Relaxed surfaces of InSiS3 (P-31m)

Miller indices refer to the conventional cell with roughly a = 6.3 Å, c = 7.2 Å. A slab's termination, or an adsorbate's site, needn't be the most stable one. Unless it was free, the lattice is the bulk crystal's, which may come from another functional.

A (0001) slab (4 In, 12 S and 4 Si atoms), relaxed in r2SCAN+rVV10:
20
Lattice="6.2364 0 0 -3.1182 5.4009 0 0 0 24.2515" pbc="T T F"
S 4.169 0 7.178
S 1.034 1.791 7.178
S -2.084 3.61 7.178
Si 0 0 7.725
In 3.118 1.8 8.854
In 0 3.601 8.854
Si 0 0 9.977
S 2.068 0 10.529
S -1.034 1.791 10.529
S 2.084 3.61 10.529
S 4.168 0 13.723
S 1.034 1.791 13.723
S -2.084 3.61 13.723
Si 0 0 14.274
In 3.118 1.8 15.398
In 0 3.601 15.398
Si 0 0 16.526
S 2.068 0 17.073
S -1.034 1.791 17.073
S 2.084 3.61 17.073

A (0001) slab (6 In, 18 S and 6 Si atoms), relaxed in r2SCAN+rVV10 with the first 10 atoms held:
30
Lattice="6.2364 0 0 -3.1182 5.4009 0 0 0 30.7572" pbc="T T F"
S 4.162 0 13.676
S 1.037 1.797 13.676
S -2.081 3.604 13.676
Si 0 0 14.245
In 3.118 1.8 15.379
In 0 3.601 15.379
Si 0 0 16.512
S 2.075 0 17.082
S -1.037 1.797 17.082
S 2.081 3.604 17.082
S 4.169 0 7.178
S 1.034 1.791 7.178
S -2.084 3.61 7.178
Si 0 0 7.725
In 3.118 1.8 8.854
In 0 3.601 8.854
Si 0 0 9.977
S 2.068 0 10.529
S -1.034 1.791 10.529
S 2.084 3.61 10.529
S 4.168 0 20.228
S 1.034 1.791 20.228
S -2.084 3.61 20.228
Si 0 0 20.78
In 3.118 1.8 21.903
In 0 3.601 21.903
Si 0 0 23.032
S 2.068 0 23.579
S -1.034 1.791 23.579
S 2.084 3.61 23.579
